Relaxed structures: Pm-3m YB6(110) on Fm-3m NaCl(100)

2 cells of YB6(110) on 3 of NaCl(100), with [001] along [011]; the film is strained by +1.9% and −3.9% in the plane and −0.8% along its normal. The learned potential PET-MAD placed the film on the substrate, for up to three pairs of terminations. DFT then relaxed up to 6 Å on each side of the interface, with the rest of the substrate held and the rest of the film rigid, and the same atoms of each slab alone.

The interface (48 B, 21 Cl, 21 Na and 8 Y atoms), relaxed in r2SCAN+rVV10:
98
Lattice="3.9255 0 0 0 11.7764 0 0 0 43.2" pbc="T T F"
Cl 1.966 1.96 6.675
Cl 1.966 5.886 6.675
Cl 1.966 9.811 6.675
Na 0.003 -0.001 6.781
Na 0.003 3.925 6.781
Na 0.003 7.85 6.781
Cl 0.003 -0.001 9.52
Na 1.974 1.968 9.488
Cl 0.003 3.925 9.52
Na 1.974 5.893 9.488
Cl 0.003 7.85 9.52
Na 1.974 9.819 9.488
Na 0 0 12.287
Cl 1.963 1.963 12.287
Na 0 3.925 12.287
Cl 1.963 5.888 12.287
Na 0 7.851 12.287
Cl 1.963 9.814 12.287
Cl 0 0 15.062
Na 1.963 1.963 15.062
Cl 0 3.925 15.062
Na 1.963 5.888 15.062
Cl 0 7.851 15.062
Na 1.963 9.814 15.062
Na 0 0 17.838
Cl 1.963 1.963 17.838
Na 0 3.925 17.838
Cl 1.963 5.888 17.838
Na 0 7.851 17.838
Cl 1.963 9.814 17.838
Na 1.963 5.892 20.461
Cl 0.001 3.873 20.573
Cl 0 7.912 20.573
Na 1.963 1.964 20.733
Na 1.963 9.82 20.734
Cl 0.001 0.004 20.935
Cl 1.965 5.896 23.018
Na 0.002 4.161 23.388
Na 0.002 7.631 23.392
Cl 1.966 2.284 23.709
Cl 1.965 9.509 23.71
Na 0.004 0.008 24.017
B 1.15 5.912 26.172
B 2.787 5.906 26.173
B 1.231 0.012 26.46
B 2.706 0.013 26.46
Y 1.969 2.63 26.541
Y 1.968 9.16 26.543
B 0.006 4.955 26.941
B 0.005 6.858 26.945
B 0.006 0.935 26.984
B 0.006 10.867 26.984
B 0.007 2.033 28.244
B 0.007 3.844 28.185
B 0.005 7.964 28.192
B 0.005 9.773 28.244
Y 1.972 5.889 28.861
B 1.183 2.957 29.081
B 2.756 2.957 29.081
B 1.182 8.854 29.085
B 2.754 8.854 29.085
Y 1.969 11.774 29.064
B 0.007 2.11 29.992
B 0.007 3.846 29.951
B 0.006 7.964 29.954
B 0.006 9.699 29.994
B 0.007 0.899 31.081
B 0.007 5.035 31.068
B 0.007 6.774 31.069
B 0.007 10.911 31.082
B 1.186 0.017 31.949
B 1.186 5.905 31.949
B 2.755 0.016 31.951
B 2.755 5.904 31.951
Y 1.974 2.978 32.104
Y 1.974 8.867 32.104
B 0.008 0.895 32.818
B 0.008 5.024 32.821
B 0.008 6.783 32.818
B 0.008 10.912 32.821
B 0.009 2.09 33.932
B 0.008 3.828 33.933
B 0.009 7.978 33.932
B 0.008 9.716 33.933
B 1.183 2.959 34.811
B 2.759 2.958 34.812
B 1.183 8.847 34.811
B 2.759 8.847 34.812
Y 1.969 0.028 34.946
Y 1.969 5.916 34.946
B 0.007 2.104 35.735
B 0.009 3.817 35.731
B 0.007 7.992 35.735
B 0.009 9.705 35.731
B 0.005 0.754 36.579
B 0.01 5.168 36.575
B 0.005 6.642 36.579
B 0.01 11.057 36.575

The strained slab of Pm-3m YB6(110) alone (48 B and 8 Y atoms), relaxed in r2SCAN+rVV10:
56
Lattice="3.9255 0 0 0 11.7764 0 0 0 24" pbc="T T F"
B 1.151 0.016 6.731
B 2.795 0.05 6.732
B 1.229 5.914 6.943
B 2.72 5.915 6.942
Y 1.978 3.23 7.17
Y 1.971 8.587 7.166
B 0.011 0.974 7.531
B 0.012 4.998 7.532
B 0.011 6.83 7.532
B 0.01 10.863 7.527
B 0.016 2.09 8.765
B 0.014 3.917 8.808
B 0.009 7.916 8.806
B 0.007 9.743 8.758
Y 1.973 0.011 9.434
Y 1.974 5.913 9.58
B 1.184 8.847 9.648
B 2.759 8.846 9.649
B 1.19 2.988 9.652
B 2.765 2.988 9.652
B 0.014 2.097 10.525
B 0.01 9.738 10.521
B 0.014 3.833 10.56
B 0.009 8.002 10.559
B 0.012 0.9 11.635
B 0.012 5.038 11.65
B 0.012 6.796 11.649
B 0.012 10.933 11.634
B 1.191 0.029 12.515
B 2.76 0.029 12.517
B 1.191 5.917 12.515
B 2.76 5.917 12.517
Y 1.979 2.991 12.67
Y 1.979 8.879 12.67
B 0.013 0.907 13.384
B 0.013 5.036 13.386
B 0.013 6.796 13.384
B 0.013 10.924 13.386
B 0.014 2.103 14.498
B 0.013 3.84 14.499
B 0.014 7.991 14.498
B 0.013 9.728 14.499
B 1.188 2.971 15.377
B 2.764 2.971 15.378
B 1.188 8.859 15.377
B 2.764 8.859 15.378
Y 1.974 0.04 15.512
Y 1.974 5.928 15.512
B 0.012 2.116 16.3
B 0.014 3.829 16.297
B 0.012 8.004 16.3
B 0.014 9.718 16.297
B 0.01 0.766 17.145
B 0.015 5.181 17.141
B 0.01 6.654 17.145
B 0.015 11.069 17.141

The interface (48 B, 21 Cl, 21 Na and 8 Y atoms), relaxed in r2SCAN+rVV10:
98
Lattice="3.9255 0 0 0 11.7764 0 0 0 43.2" pbc="T T F"
Cl 1.966 1.96 6.834
Cl 1.966 5.886 6.834
Cl 1.966 9.811 6.834
Na 0.003 -0.001 6.94
Na 0.003 3.925 6.94
Na 0.003 7.85 6.94
Na 1.974 1.968 9.648
Na 1.974 5.893 9.648
Na 1.974 9.819 9.648
Cl 0.003 -0.001 9.679
Cl 0.003 3.925 9.679
Cl 0.003 7.85 9.679
Na 0 0 12.446
Cl 1.963 1.963 12.446
Na 0 3.925 12.446
Cl 1.963 5.888 12.446
Na 0 7.851 12.446
Cl 1.963 9.814 12.446
Cl 0 0 15.222
Na 1.963 1.963 15.222
Cl 0 3.925 15.222
Na 1.963 5.888 15.222
Cl 0 7.851 15.222
Na 1.963 9.814 15.222
Na 0 0 17.997
Cl 1.963 1.963 17.997
Na 0 3.925 17.997
Cl 1.963 5.888 17.997
Na 0 7.851 17.997
Cl 1.963 9.814 17.997
Na 1.939 1.952 20.735
Cl 3.914 7.83 20.739
Na 1.948 9.822 20.667
Cl 3.913 0.084 20.825
Na 1.943 5.91 20.822
Cl 3.896 3.873 20.897
Cl 2.021 9.845 23.239
Cl 1.894 5.886 23.567
Na 3.806 4.064 23.717
Na 3.905 7.911 23.673
Na 0.022 11.48 23.915
Cl 1.821 1.857 24.005
B 1.425 2.454 25.82
B 1.332 3.95 26.177
B 1.25 8.405 26.203
B 1.258 9.879 26.165
B 1.306 1.251 26.965
B 1.261 7.036 27.011
B 1.286 11.273 26.966
B 1.275 5.269 27.075
Y 3.252 3.288 27.841
Y 3.191 9.121 27.808
B 0.115 0.381 27.858
B 2.473 0.366 27.861
B 0.093 6.189 27.929
B 2.451 6.196 27.921
B 1.297 1.256 28.736
B 1.281 5.336 28.816
B 1.272 7.078 28.793
B 1.29 11.278 28.75
B 1.304 2.417 29.889
B 1.302 4.15 29.916
B 1.291 8.302 29.894
B 1.292 10.065 29.889
Y 3.263 0.373 30.739
Y 3.254 6.21 30.698
B 0.123 3.277 30.783
B 2.484 3.279 30.781
B 0.119 9.179 30.771
B 2.476 9.178 30.763
B 1.302 2.409 31.643
B 1.302 4.163 31.64
B 1.302 8.298 31.643
B 1.302 10.051 31.64
B 1.299 1.227 32.754
B 1.3 5.343 32.753
B 1.299 7.115 32.754
B 1.3 11.231 32.753
B 0.123 0.341 33.602
B 2.474 0.34 33.601
B 0.123 6.229 33.602
B 2.474 6.228 33.601
Y 3.281 3.272 33.789
Y 3.281 9.16 33.789
B 1.3 1.244 34.502
B 1.298 5.318 34.5
B 1.3 7.132 34.502
B 1.298 11.206 34.5
B 1.299 2.354 35.725
B 1.298 4.205 35.721
B 1.299 8.242 35.725
B 1.298 10.093 35.721
Y 3.256 0.351 36.075
Y 3.256 6.24 36.075
B 0.107 3.273 36.426
B 2.49 3.283 36.42
B 0.107 9.161 36.426
B 2.49 9.172 36.42

The strained slab of Pm-3m YB6(110) alone (48 B and 8 Y atoms), relaxed in r2SCAN+rVV10:
56
Lattice="3.9255 0 0 0 11.7764 0 0 0 24" pbc="T T F"
B 1.263 2.544 6.832
B 1.263 4.029 6.831
B 1.263 8.432 6.832
B 1.263 9.918 6.831
B 1.264 1.213 7.708
B 1.264 5.36 7.706
B 1.264 7.102 7.708
B 1.264 11.248 7.706
Y 3.225 3.289 8.442
Y 3.226 9.175 8.442
B 0.085 0.342 8.607
B 2.443 0.342 8.607
B 0.085 6.23 8.607
B 2.443 6.23 8.607
B 1.264 1.216 9.485
B 1.264 5.354 9.484
B 1.264 7.104 9.485
B 1.265 11.243 9.484
B 1.266 2.411 10.611
B 1.266 4.16 10.61
B 1.266 8.299 10.611
B 1.266 10.048 10.61
Y 3.227 0.344 11.394
Y 3.227 6.231 11.395
B 0.088 3.286 11.484
B 2.445 3.286 11.485
B 0.088 9.174 11.484
B 2.445 9.174 11.485
B 1.266 2.41 12.357
B 1.266 4.164 12.353
B 1.266 8.299 12.357
B 1.266 10.052 12.353
B 1.264 1.228 13.467
B 1.264 5.344 13.466
B 1.264 7.116 13.467
B 1.264 11.232 13.466
B 0.087 0.342 14.316
B 2.439 0.341 14.315
B 0.087 6.23 14.316
B 2.439 6.229 14.315
Y 3.246 3.273 14.502
Y 3.246 9.161 14.502
B 1.264 1.245 15.216
B 1.262 5.319 15.214
B 1.264 7.133 15.216
B 1.262 11.207 15.214
B 1.263 2.355 16.438
B 1.262 4.206 16.434
B 1.263 8.243 16.438
B 1.262 10.094 16.434
Y 3.22 0.352 16.789
Y 3.22 6.241 16.789
B 0.072 3.274 17.14
B 2.454 3.284 17.134
B 0.072 9.162 17.14
B 2.454 9.173 17.134
